Relaxed structures: amorphous Fe66Ta19Si15

A learned potential made each cell by melting and quenching, and DFT then relaxed it at 0 K.

A cell of the glass, with its volume free (Fe64Si15Ta18), relaxed in r2SCAN:
97
Lattice="10.7869 0 0 0 10.7869 0 0 0 10.7869" pbc="T T T"
Si 7.235 2.696 0.017
Fe 1.523 7.254 0.059
Ta 3.977 5.551 0.329
Fe 6.008 7.53 0.344
Fe 0.655 2.231 0.365
Fe 9.417 3.556 0.388
Si 2.645 0.876 0.479
Si 1.087 4.901 0.598
Fe 7.481 9.404 0.594
Fe 7.182 5.249 0.712
Fe 9.017 0.885 0.876
Fe 9.897 8.74 0.905
Fe 3.785 8.042 1.23
Fe 5.471 3.643 1.484
Fe 2.785 3.636 1.665
Ta 6.534 0.812 1.91
Fe 4.212 1.738 1.908
Fe 1.521 8.72 2.027
Fe 0.143 6.769 2.052
Fe 3.285 10.281 2.21
Fe 0.186 0.037 2.346
Fe 7.872 3.027 2.314
Fe 9.344 4.906 2.298
Fe 2.526 6.307 2.279
Ta 8.142 7.195 2.346
Si 10.33 2.463 2.362
Fe 5.316 6.492 2.406
Si 8.512 9.889 2.73
Ta 5.917 8.99 2.797
Fe 1.034 4.499 3.028
Si 6.741 4.887 3.276
Ta 2.043 1.819 3.364
Fe 8.751 1.264 3.637
Fe 5.641 2.493 3.73
Ta 3.938 4.644 3.657
Fe 3.694 8.262 3.677
Fe 10.385 8.724 3.764
Si 10.218 6.107 4.109
Si 1.802 9.994 4.169
Ta 4.378 0.233 4.419
Fe 6.97 0.055 4.618
Ta 9.857 3.516 4.662
Ta 1.787 7.054 4.654
Fe 0.073 0.914 4.844
Fe 5.43 6.826 4.822
Si 7.621 8.257 4.782
Fe 7.329 3.373 5.046
Fe 1.741 3.657 5.167
Fe 8.162 5.641 5.189
Fe 9.095 10.094 5.397
Fe 3.944 2.839 5.479
Fe 9.665 7.482 5.844
Fe 3.31 9.1 5.937
Si 6.01 1.726 6.078
Fe 0.626 9.067 6.119
Fe 5.811 9.246 6.092
Fe 8.646 1.659 6.174
Fe 3.382 5.37 6.175
Ta 2.253 0.998 6.339
Ta 0.443 5.524 6.579
Fe 0.044 2.59 6.788
Ta 6.045 4.641 6.883
Fe 7.107 7.06 6.887
Fe 8.746 3.939 7.068
Fe 4.708 7.191 7.16
Fe 8.648 8.768 7.431
Fe 10.286 0.015 7.483
Fe 7.551 0.061 7.46
Fe 2.175 3.555 7.516
Fe 2.346 7.525 7.607
Fe 4.395 2.727 7.808
Fe 8.991 6.136 7.929
Fe 5.261 0.405 7.988
Si 1.65 9.839 8.045
Si 4.049 9.308 8.179
Fe 6.79 2.421 8.286
Si 3.93 5.176 8.435
Si 0.982 1.755 8.719
Ta 10.711 7.919 8.795
Fe 6.421 8.847 8.809
Fe 3.094 0.726 8.929
Ta 9.163 1.82 9.017
Ta 10.709 4.205 9.026
Fe 1.793 5.758 9.051
Si 6.23 6.285 9.057
Fe 8.007 4.502 9.331
Fe 8.876 9.891 9.512
Fe 4.052 7.48 9.553
Fe 5.579 4.03 9.692
Fe 7.018 0.495 9.884
Fe 8.185 7.497 9.922
Ta 2.812 3.24 9.969
Fe 2.483 9.222 10.167
Fe 4.998 1.794 10.277
Ta 0.375 10.563 10.36
Fe 9.837 6.107 10.774
Ta 4.901 10.003 10.752

A cell of the glass, with its volume free (Fe68Si15Ta20), relaxed in r2SCAN:
103
Lattice="11.0138 0 0 0 11.0138 0 0 0 11.0138" pbc="T T T"
Fe 10.072 1.254 0.009
Fe 9.304 6.284 0.087
Si 0.17 3.415 0.363
Fe 0.982 5.699 0.389
Fe 0.537 10.109 0.536
Ta 3.319 0.061 0.571
Si 7.705 1.288 0.688
Ta 2.427 8.113 0.703
Ta 2.827 3.225 0.883
Fe 5.045 7.041 1.237
Fe 5.227 1.671 1.374
Ta 6.213 10.006 1.436
Fe 0.912 1.399 1.459
Ta 8.717 8.289 1.512
Fe 4.998 4.573 1.601
Fe 7.466 5.879 1.7
Fe 0.152 8.009 1.699
Fe 7.102 3.379 1.753
Fe 9.504 4.705 1.969
Fe 2.698 5.883 2.015
Fe 9.451 2.411 2.206
Ta 9.665 10.868 2.279
Fe 4.04 8.918 2.43
Fe 0.945 3.783 2.652
Fe 6.557 7.828 2.799
Ta 1.615 10.367 2.94
Fe 7.086 0.998 2.993
Si 0.037 6.045 2.95
Fe 2.745 1.805 3.111
Si 4.369 0.188 3.182
Si 3.437 4.126 3.391
Fe 5.253 2.559 3.621
Fe 0.302 1.648 3.743
Fe 8.663 6.399 3.699
Ta 1.787 7.74 3.733
Ta 6.134 5.059 3.841
Fe 10.347 8.644 3.86
Fe 7.801 3.319 4.007
Ta 4.252 6.848 4.005
Fe 8.073 9.619 3.999
Fe 5.666 9.572 4.242
Fe 9.01 1.282 4.523
Fe 1.735 5.355 4.462
Ta 10.226 4.07 4.637
Fe 3.346 9.397 4.891
Fe 1.813 3.025 5.05
Fe 6.671 7.398 4.997
Si 10.676 10.756 5.011
Fe 2.234 0.555 5.337
Fe 6.674 1.073 5.315
Fe 10.866 6.768 5.377
Si 8.734 7.848 5.557
Fe 4.175 1.94 5.731
Fe 3.664 4.377 5.7
Fe 1.114 9.065 5.73
Fe 6.058 3.438 6.054
Fe 10.878 2.054 6.205
Si 8.39 2.743 6.242
Ta 7.892 5.342 6.237
Fe 7.08 9.796 6.249
Fe 2.709 6.975 6.29
Si 4.971 8.268 6.256
Si 4.734 10.763 6.273
Fe 5.262 5.908 6.365
Fe 9.67 9.322 6.943
Ta 0.965 5.077 6.958
Fe 8.997 0.608 7.06
Fe 9.702 6.759 7.401
Fe 3.01 9.14 7.424
Ta 0.944 10.972 7.434
Ta 2.232 2.538 7.589
Fe 7.049 7.622 7.58
Fe 9.754 4.082 7.705
Fe 6.194 1.078 7.787
Si 3.42 5.125 7.921
Fe 0.583 8.081 7.872
Fe 4.733 3.1 7.981
Fe 5.455 9.549 8.235
Fe 7.458 3.401 8.316
Fe 4.477 7.292 8.377
Fe 3.612 0.256 8.523
Fe 5.907 5.317 8.508
Si 7.715 9.993 8.577
Fe 10.628 2.145 8.775
Si 8.214 5.744 8.965
Fe 2.151 6.888 9.143
Fe 10.755 5.673 9.245
Fe 8.192 1.276 9.348
Fe 9.044 8.034 9.349
Ta 10.247 10.32 9.352
Fe 1.753 4.115 9.579
Fe 1.906 9.565 9.572
Si 1.432 1.01 9.944
Fe 3.666 2.1 9.913
Fe 5.873 0.111 10.116
Fe 4.242 8.931 10.189
Ta 5.95 2.892 10.319
Ta 6.605 7.794 10.279
Si 0.16 7.875 10.319
Ta 3.928 5.576 10.477
Ta 8.774 3.644 10.582
Fe 6.578 5.246 10.75
Fe 8.289 10.147 10.908

A cell of the glass, with its volume free (Fe64Si15Ta18), relaxed in r2SCAN:
97
Lattice="10.7933 0 0 0 10.7933 0 0 0 10.7933" pbc="T T T"
Fe 7.957 10.236 0.054
Fe 4.926 3.473 0.214
Ta 10.139 6.713 0.153
Ta 3.623 0.785 0.273
Ta 7.465 3.441 0.387
Fe 2.075 2.925 0.604
Fe 6.341 1.115 0.749
Si 5.716 9.528 0.701
Fe 7.962 8.071 0.859
Fe 10.046 4.052 0.993
Fe 0.61 1.19 1.237
Si 1.379 5.222 1.177
Fe 3.517 8.784 1.196
Fe 8.891 1.437 1.296
Fe 5.86 7.196 1.405
Fe 10.095 9.813 1.453
Fe 3.572 6.484 1.679
Fe 1.202 7.689 1.765
Fe 8.203 5.772 1.947
Fe 5.868 4.891 2.096
Si 5.192 2.515 2.264
Fe 3.445 4.167 2.335
Fe 4.902 0.21 2.559
Si 9.388 7.905 2.593
Ta 1.885 10.22 2.622
Fe 10.518 5.793 2.692
Ta 7.497 10.146 2.709
Fe 0.861 3.361 2.869
Fe 3.046 1.833 3.001
Fe 7.294 1.901 3.123
Fe 5.002 8.723 3.236
Fe 10.002 0.875 3.403
Fe 1.953 5.872 3.387
Ta 9.084 3.684 3.477
Fe 7.075 7.488 3.455
Fe 2.795 8.137 3.731
Fe 0.416 7.917 4.074
Fe 7.086 4.999 4.23
Ta 4.613 6.054 4.256
Fe 9.037 6.451 4.412
Fe 1.4 1.055 4.514
Fe 5.02 3.481 4.466
Fe 2.398 3.913 4.645
Fe 3.669 10.534 4.608
Fe 8.81 9.062 4.664
Fe 5.652 1.159 4.78
Fe 0.207 5.223 5.018
Fe 8.216 0.604 5.114
Fe 6.354 9.656 5.249
Si 0.058 2.858 5.274
Si 7.359 2.825 5.575
Fe 3.307 2.03 5.741
Si 4.257 8.408 5.683
Fe 1.807 9.48 5.658
Si 10.393 10.568 5.755
Ta 2.203 6.55 5.873
Ta 7.238 7.295 6.058
Fe 6.151 4.787 6.359
Ta 10.32 7.823 6.438
Si 3.773 4.408 6.503
Ta 8.956 4.831 6.528
Fe 1.354 1.211 6.912
Fe 5.301 2.646 6.929
Ta 4.458 0.051 7.074
Fe 1.328 3.82 7.063
Fe 6.876 0.974 7.199
Fe 4.692 6.521 7.154
Ta 9.537 1.868 7.431
Ta 8.374 9.804 7.435
Fe 5.627 8.658 7.706
Fe 0.317 5.807 7.907
Ta 2.753 8.312 7.944
Fe 0.298 10.107 8.046
Fe 7.426 3.391 8.21
Fe 2.808 5.545 8.342
Si 6.858 5.958 8.251
Fe 8.909 7.015 8.478
Si 2.538 0.047 8.693
Ta 3.149 2.73 8.661
Fe 5.133 4.454 8.764
Si 0.451 7.851 8.905
Si 5.634 2.045 9.284
Fe 9.185 4.781 9.296
Fe 6.15 10.535 9.278
Fe 1.068 1.623 9.42
Fe 7.914 1.353 9.488
Fe 6.99 8.2 9.555
Fe 9.439 8.975 9.648
Fe 0.933 4.291 9.67
Fe 4.135 9.348 9.687
Fe 9.821 2.672 9.942
Ta 4.728 6.92 9.854
Si 10.022 0.348 10.036
Fe 2.082 6.932 10.344
Si 3.22 4.806 10.493
Fe 7.257 5.845 10.539
Ta 1.361 9.602 10.603

A cell of the glass, with its volume free (Fe68Si15Ta20), relaxed in r2SCAN:
103
Lattice="11.0201 0 0 0 11.0201 0 0 0 11.0201" pbc="T T T"
Si 0.373 0.923 0.099
Fe 4.799 5.031 0.183
Fe 3.28 9.085 0.206
Fe 7.786 9.703 0.224
Fe 8.967 1.007 0.299
Si 6.983 2.954 0.649
Ta 9.399 4.08 0.775
Si 3.349 3.285 0.935
Fe 10.234 7.89 0.938
Fe 0.808 9.743 1.122
Si 1.632 7.516 1.174
Fe 5.039 1.733 1.395
Ta 5.462 9.759 1.385
Fe 1.047 3.275 1.459
Fe 6.811 5.465 1.47
Fe 2.511 5.34 1.587
Ta 2.435 0.683 1.731
Si 7.803 7.832 1.657
Ta 4.268 7.14 1.887
Fe 10.4 1.48 2.078
Fe 0.09 5.829 2.114
Fe 9.308 10.083 2.052
Fe 7.306 0.83 2.176
Fe 4.693 4.432 2.555
Fe 2.826 9.39 2.593
Fe 7.832 3.172 2.833
Fe 8.721 5.804 2.846
Fe 10.482 3.776 3.144
Fe 3.386 2.442 3.286
Fe 7.237 9.602 3.276
Fe 4.82 0.131 3.386
Fe 6.388 7.123 3.393
Si 5.743 2.288 3.626
Ta 0.292 10.379 3.579
Ta 1.698 7.466 3.718
Si 0.954 1.957 3.816
Fe 9.175 8.059 3.792
Ta 1.916 4.564 3.979
Si 6.507 4.892 3.98
Fe 4.556 8.885 4.162
Fe 4.12 6.208 4.321
Fe 2.691 0.323 4.388
Ta 9.374 1.579 4.388
Fe 10.508 6.033 4.55
Si 8.953 4.142 4.746
Fe 4.424 3.885 4.968
Ta 6.869 0.3 5.147
Fe 9.109 10.01 5.287
Fe 7.999 6.129 5.383
Si 0.042 8.583 5.421
Fe 2.289 9.283 5.361
Ta 6.72 8.281 5.545
Fe 2.459 2.462 5.625
Fe 6.724 3.103 5.59
Fe 4.611 1.396 5.664
Fe 0.267 3.609 5.723
Ta 0.365 0.539 6.248
Fe 5.642 5.64 6.216
Fe 1.02 6.524 6.311
Ta 3.651 7.49 6.444
Fe 9.243 7.808 6.543
Fe 2.756 4.805 6.716
Fe 4.938 10.069 6.677
Si 2.772 0.042 6.823
Fe 8.621 3.263 6.807
Fe 9.815 5.336 6.837
Fe 8.835 0.945 6.979
Fe 7.438 9.861 7.244
Fe 4.506 3.226 7.284
Fe 1.338 8.834 7.542
Fe 6.43 1.348 7.644
Si 10.502 2.753 7.822
Si 9.919 9.813 7.754
Fe 6.662 4.025 7.863
Fe 5.741 8.016 7.913
Ta 2.043 2.38 8.041
Ta 7.578 6.363 8.105
Fe 0.688 4.761 8.218
Fe 4.308 0.69 8.424
Si 2.092 6.6 8.473
Ta 4.657 5.666 8.666
Ta 10.404 7.175 8.822
Fe 3.656 8.536 8.874
Fe 10.475 0.796 9
Fe 8.15 8.542 9.117
Fe 9.412 4.74 9.176
Fe 8.187 10.978 9.169
Fe 5.877 9.972 9.301
Ta 1.813 10.669 9.317
Ta 8.217 2.534 9.353
Ta 4.975 2.815 9.779
Fe 2.556 4.385 9.84
Fe 1.261 8.285 10.048
Fe 0.111 3.083 10.115
Fe 6.964 4.815 10.124
Fe 10.187 9.753 10.324
Fe 2.493 1.87 10.407
Fe 3.138 6.709 10.57
Ta 5.999 7.478 10.579
Si 4.14 0.209 10.679
Fe 6.471 0.809 10.651
Fe 0.546 5.71 10.688
Fe 8.621 6.487 10.825
